Relaxed crystal structures

SrAuSnF7 (Pmmm), relaxed in r2SCAN:
{"group": "Pmmm", "cell": {"a": 4.114, "b": 6.697, "c": 7.321}, "sites": [["Sr", "1a", 0, 0, 0], ["Au", "1f", 0.5, 0.5, 0], ["Sn", "1c", 0, 0, 0.5], ["F", "1d", 0.5, 0, 0.5], ["F", "2o", 0.5, 0.201, 0], ["F", "4u", 0, 0.1942, 0.3027]]}

SrAuSnF7 (Cmme), relaxed in r2SCAN:
{"group": "Cmme", "cell": {"a": 8.337, "b": 13.005, "c": 6.342}, "sites": [["Sr", "4a", 0.25, 0, 0], ["Au", "4d", 0, 0, 0.5], ["Sn", "4f", 0.25, 0.25, 0.5], ["F", "4g", 0, 0.25, 0.5339], ["F", "8m", 0, -0.027, 0.1906], ["F", "16o", 0.2306, 0.1469, 0.2782]]}

SrAuSnF7 (P-1), relaxed in r2SCAN:
{"group": "P-1", "cell": {"a": 5.668, "b": 5.973, "c": 11.553, "alpha": 84.29, "beta": 102.79, "gamma": 90.71}, "sites": [["Sr", "2i", 0.3476, 0.2651, 0.1953], ["Sn", "2i", 0.8475, 0.7683, 0.1722], ["Au", "2i", 0.0596, 0.2483, 0.5114], ["F", "2i", 0.9823, 0.0573, 0.1242], ["F", "2i", 0.7155, 0.4844, 0.2314], ["F", "2i", 0.5996, 0.9302, 0.2277], ["F", "2i", 0.1088, 0.6062, 0.1286], ["F", "2i", 0.6372, 0.7496, 0.0139], ["F", "2i", 1.0725, 0.7834, 0.3343], ["F", "2i", 0.2084, 0.2772, 0.3704]]}

SrAuSnF7 (Pma2), relaxed in r2SCAN:
{"group": "Pma2", "cell": {"a": 8.905, "b": 5.167, "c": 19.703}, "sites": [["Sr", "2a", 0, 0, 0], ["Sr", "2a", 0, 0, 0.2602], ["Sr", "2a", 0, 0, 0.5211], ["Au", "2c", 0.25, 0.2368, 0.8414], ["Au", "4d", 0.0853, 0.7415, 0.8089], ["Sn", "2c", 0.25, 0.4931, 0.1326], ["Sn", "2c", 0.25, 0.4932, 0.3932], ["Sn", "2c", 0.25, 0.5158, 0.6502], ["F", "2c", 0.25, 0.1785, 0.9454], ["F", "2c", 0.25, 0.2176, 0.4657], ["F", "2c", 0.25, 0.2197, 0.2058], ["F", "2c", 0.25, 0.2651, 0.7261], ["F", "2c", 0.25, 0.7637, 0.0607], ["F", "2c", 0.25, 0.7694, 0.323], ["F", "2c", 0.25, 0.7926, 0.5809], ["F", "4d", 0.0798, 0.73, 0.9098], ["F", "4d", 0.0977, 0.294, 0.0836], ["F", "4d", 0.0979, 0.2948, 0.3437], ["F", "4d", 0.0976, 0.7264, 0.7018], ["F", "4d", 0.1001, 0.3148, 0.6006], ["F", "4d", 0.1017, 0.687, 0.447], ["F", "4d", 0.1019, 0.6885, 0.1859]]}

SrAuSnF7 (P1), relaxed in r2SCAN:
{"group": "P1", "cell": {"a": 5.232, "b": 5.36, "c": 40.51, "alpha": 89.5, "beta": 90.12, "gamma": 120.46}, "sites": [["Sr", "1a", 0.31, 0.667, 0], ["Sr", "1a", 0.6508, 0.3439, 0.1331], ["Sr", "1a", 0.9902, 0.0192, 0.2663], ["Sr", "1a", 0.3299, 0.6948, 0.3996], ["Sr", "1a", 0.6696, 0.3704, 0.5328], ["Sr", "1a", 1.0092, 0.0459, 0.666], ["Sn", "1a", -0.0195, 0.0053, 0.067], ["Sn", "1a", 0.3205, 0.6813, 0.2002], ["Sn", "1a", 0.6602, 0.3568, 0.3335], ["Sn", "1a", -0.0001, 0.0324, 0.4667], ["Sn", "1a", 0.3395, 0.7079, 0.5999], ["Sn", "1a", 0.6788, 0.3833, 0.7335], ["Au", "1a", -0.0094, 0.2842, 0.8151], ["Au", "1a", 0.6614, 0.6209, 0.8165], ["Au", "1a", 0.3305, -0.0404, 0.8143], ["Au", "1a", -0.0185, 0.2443, 0.9131], ["Au", "1a", 0.6511, 0.5824, 0.9145], ["Au", "1a", 0.3154, -0.0842, 0.9111], ["F", "1a", -0.0217, 0.1444, 0.8638], ["F", "1a", 0.638, 0.4795, 0.8653], ["F", "1a", 0.3021, -0.1995, 0.8625], ["F", "1a", 0.9776, 0.3137, 0.9614], ["F", "1a", 0.665, 0.6578, 0.9628], ["F", "1a", 0.3226, -0.0001, 0.959], ["F", "1a", 0.2754, -0.0043, 0.0968], ["F", "1a", 0.9883, 0.3008, 0.0965], ["F", "1a", 0.6727, 0.7084, 0.0962], ["F", "1a", 0.6815, 1.0118, 0.038], ["F", "1a", -0.0236, 0.7088, 0.0384], ["F", "1a", 0.289, 0.3058, 0.0386], ["F", "1a", 0.6162, 0.672, 0.2299], ["F", "1a", 0.3279, 0.976, 0.2298], ["F", "1a", 0.0135, 0.3838, 0.2294], ["F", "1a", 0.0201, 0.6865, 0.1714], ["F", "1a", 0.3172, 0.3856, 0.1714], ["F", "1a", 0.628, 0.9835, 0.1718], ["F", "1a", 0.9557, 0.3475, 0.3631], ["F", "1a", 0.6675, 0.6516, 0.3631], ["F", "1a", 0.353, 0.0594, 0.3626], ["F", "1a", 0.36, 0.3621, 0.3046], ["F", "1a", 0.6569, 0.061, 0.3047], ["F", "1a", 0.9678, 0.6589, 0.3051], ["F", "1a", 0.2955, 0.0231, 0.4964], ["F", "1a", 1.0072, 0.3272, 0.4963], ["F", "1a", 0.6927, 0.7349, 0.4959], ["F", "1a", 0.6996, 1.0376, 0.4378], ["F", "1a", -0.0034, 0.7366, 0.4379], ["F", "1a", 0.3075, 0.3345, 0.4383], ["F", "1a", 0.6349, 0.6982, 0.6296], ["F", "1a", 0.3472, 1.0028, 0.6296], ["F", "1a", 0.0322, 0.4107, 0.6291], ["F", "1a", 0.0394, 0.7134, 0.571], ["F", "1a", 0.336, 0.4121, 0.5712], ["F", "1a", 0.6472, 1.01, 0.5716], ["F", "1a", 0.9863, 0.3806, 0.7625], ["F", "1a", 0.6773, 0.6806, 0.7628], ["F", "1a", 0.3635, 0.0754, 0.7619], ["F", "1a", 0.3776, 0.3852, 0.7045], ["F", "1a", 0.6798, 0.0908, 0.7046], ["F", "1a", 0.9838, 0.6878, 0.7052]]}

SrAuSnF7 (P2/m), relaxed in r2SCAN:
{"group": "P2/m", "cell": {"a": 7.254, "b": 8.834, "c": 14.609, "beta": 97.47}, "sites": [["Sr", "2i", 0, 0.2504, 0], ["Sr", "4o", 0.43, 0.2444, 0.7465], ["Au", "2m", 0.2432, 0, 0.5132], ["Au", "4o", 0.2082, 0.3329, 0.4771], ["Sn", "1d", 0.5, 0, 0], ["Sn", "1e", 0.5, 0.5, 0], ["Sn", "2m", 0.0676, 0, 0.2432], ["Sn", "2n", 0.0595, 0.5, 0.2497], ["F", "2m", 0.0619, 0, 0.1063], ["F", "2m", 0.0753, 0, 0.3813], ["F", "2m", 0.3754, 0, 0.6472], ["F", "2m", 0.494, 0, 0.8626], ["F", "2n", 0.2161, 0.5, 0.763], ["F", "2n", 0.2207, 0.5, 0.9859], ["F", "2n", 0.3333, 0.5, 0.273], ["F", "4o", 0.0426, 0.3459, 0.3496], ["F", "4o", 0.0664, 0.3503, 0.152], ["F", "4o", 0.1318, 0.1507, 0.7706], ["F", "4o", 0.2629, 0.1537, 0.2604], ["F", "4o", 0.3002, 0.1514, 0.9856], ["F", "4o", 0.3846, 0.3271, 0.5932], ["F", "4o", 0.4983, 0.3503, 0.0996]]}

SrAuSnF7 (Ima2), relaxed in r2SCAN:
{"group": "Ima2", "cell": {"a": 8.909, "b": 5.168, "c": 39.33}, "sites": [["Sr", "4a", 0, 0, 0], ["Sr", "4a", 0, 0, 0.1303], ["Sr", "4a", 0, 0, 0.2609], ["Au", "4b", 0.25, 0.2619, 0.421], ["Au", "8c", 0.0854, 0.7538, 0.4055], ["Sn", "4b", 0.25, 0.4925, 0.0665], ["Sn", "4b", 0.25, 0.4925, 0.197], ["Sn", "4b", 0.25, 0.5106, 0.3259], ["F", "4b", 0.25, 0.178, 0.9731], ["F", "4b", 0.25, 0.2167, 0.2333], ["F", "4b", 0.25, 0.2193, 0.1032], ["F", "4b", 0.25, 0.2528, 0.3632], ["F", "4b", 0.25, 0.7635, 0.0306], ["F", "4b", 0.25, 0.7688, 0.1618], ["F", "4b", 0.25, 0.7897, 0.2915], ["F", "8c", 0.0821, 0.7177, 0.956], ["F", "8c", 0.0977, 0.2933, 0.042], ["F", "8c", 0.0978, 0.2941, 0.1722], ["F", "8c", 0.0973, 0.7171, 0.3521], ["F", "8c", 0.0996, 0.3126, 0.3009], ["F", "8c", 0.1019, 0.6862, 0.224], ["F", "8c", 0.102, 0.6879, 0.0932]]}

SrAuSnF7 (Ima2), relaxed in r2SCAN+rVV10:
{"group": "Ima2", "cell": {"a": 8.794, "b": 5.123, "c": 39.325}, "sites": [["Sr", "4a", 0, 0, 0], ["Sr", "4a", 0, 0, 0.1306], ["Sr", "4a", 0, 0, 0.2614], ["Au", "4b", 0.25, 0.2601, 0.4215], ["Au", "8c", 0.0849, 0.754, 0.4058], ["Sn", "4b", 0.25, 0.4925, 0.0665], ["Sn", "4b", 0.25, 0.4929, 0.1972], ["Sn", "4b", 0.25, 0.5126, 0.3264], ["F", "4b", 0.25, 0.1819, 0.9737], ["F", "4b", 0.25, 0.2158, 0.2337], ["F", "4b", 0.25, 0.2182, 0.1034], ["F", "4b", 0.25, 0.2522, 0.3636], ["F", "4b", 0.25, 0.7648, 0.0304], ["F", "4b", 0.25, 0.7706, 0.1619], ["F", "4b", 0.25, 0.7928, 0.2918], ["F", "8c", 0.0847, 0.7155, 0.9562], ["F", "8c", 0.096, 0.2917, 0.0421], ["F", "8c", 0.0962, 0.2933, 0.1725], ["F", "8c", 0.0952, 0.7214, 0.3524], ["F", "8c", 0.0984, 0.3125, 0.3013], ["F", "8c", 0.1006, 0.6875, 0.2243], ["F", "8c", 0.1007, 0.689, 0.0933]]}

SrAuSnF7 (Pc), relaxed in r2SCAN:
{"group": "Pc", "cell": {"a": 19.903, "b": 5.174, "c": 8.888, "beta": 98.75}, "sites": [["Sr", "2a", 0, 0.0257, 0], ["Sr", "2a", 0.2607, 0.001, 0.1139], ["Sr", "2a", 0.522, 0.0041, 0.2083], ["Sn", "2a", 0.1334, 0.4893, 0.3181], ["Sn", "2a", 0.3939, 0.4931, 0.4105], ["Sn", "2a", 0.651, 0.5155, 0.5], ["Au", "2a", 0.8241, 0.2542, 0.5366], ["Au", "2a", 0.8054, 0.7413, 0.3658], ["Au", "2a", 0.8369, 0.7548, 0.7058], ["F", "2a", 0.466, 0.2164, 0.435], ["F", "2a", 0.2066, 0.2162, 0.3455], ["F", "2a", 0.7178, 0.2218, 0.5098], ["F", "2a", 0.0619, 0.76, 0.2938], ["F", "2a", 0.3238, 0.7697, 0.3861], ["F", "2a", 0.5837, 0.7986, 0.4808], ["F", "2a", 0.9418, 0.1716, 0.2295], ["F", "2a", 0.0852, 0.2852, 0.1503], ["F", "2a", 0.0826, 0.296, 0.4537], ["F", "2a", 0.3441, 0.295, 0.2413], ["F", "2a", 0.3441, 0.2957, 0.5461], ["F", "2a", 0.7003, 0.7198, 0.3561], ["F", "2a", 0.7155, 0.6866, 0.6598], ["F", "2a", 0.6016, 0.3282, 0.3257], ["F", "2a", 0.5987, 0.3101, 0.625], ["F", "2a", 0.4484, 0.6846, 0.2807], ["F", "2a", 0.4477, 0.688, 0.5768], ["F", "2a", 0.1869, 0.6829, 0.1872], ["F", "2a", 0.1867, 0.6883, 0.4833], ["F", "2a", 0.9239, 0.6975, 0.0567], ["F", "2a", 0.9053, 0.7375, 0.3751]]}

SrAuSnF7 (P-1), relaxed in r2SCAN:
{"group": "P-1", "cell": {"a": 4.802, "b": 6.326, "c": 20.108, "alpha": 91.4, "beta": 96.84, "gamma": 96.38}, "sites": [["Sr", "2i", 0.1408, 0.1528, 0.233], ["Sr", "2i", 0.231, 0.6957, 0.3836], ["Au", "2i", 0.2328, 0.9066, 0.9857], ["Au", "2i", 0.2943, 0.3094, 0.0452], ["Sn", "2i", 0.2312, 0.7718, 0.5896], ["Sn", "2i", 0.3343, 0.3234, 0.7999], ["F", "2i", 0.0187, 0.2344, 0.7251], ["F", "2i", 0.0797, 0.7036, 0.6761], ["F", "2i", 0.1217, 0.0614, 0.5918], ["F", "2i", 0.1123, 0.1188, 0.8505], ["F", "2i", 0.1379, 0.3709, 0.4493], ["F", "2i", 0.1454, 0.5745, 0.8176], ["F", "2i", 0.2262, 0.4593, 0.962], ["F", "2i", 0.3406, 0.4799, 0.5991], ["F", "2i", 0.3598, 0.1699, 0.1301], ["F", "2i", 0.3518, 0.8036, 0.501], ["F", "2i", 0.3633, 0.6251, 0.1264], ["F", "2i", 0.4054, 0.0938, 0.3611], ["F", "2i", 0.4386, 0.5069, 0.2613], ["F", "2i", 0.4727, 0.0664, 0.7619]]}

AuF (C2/m), relaxed in r2SCAN:
{"group": "C2/m", "cell": {"a": 10.232, "b": 4.504, "c": 6.273, "beta": 98.74}, "sites": [["Au", "4i", 0.1567, 0, 0.1605], ["Au", "4i", 0.2796, 0, 0.6047], ["F", "4i", 0.0215, 0, 0.7684], ["F", "4i", 0.3327, 0, 0.0745]]}
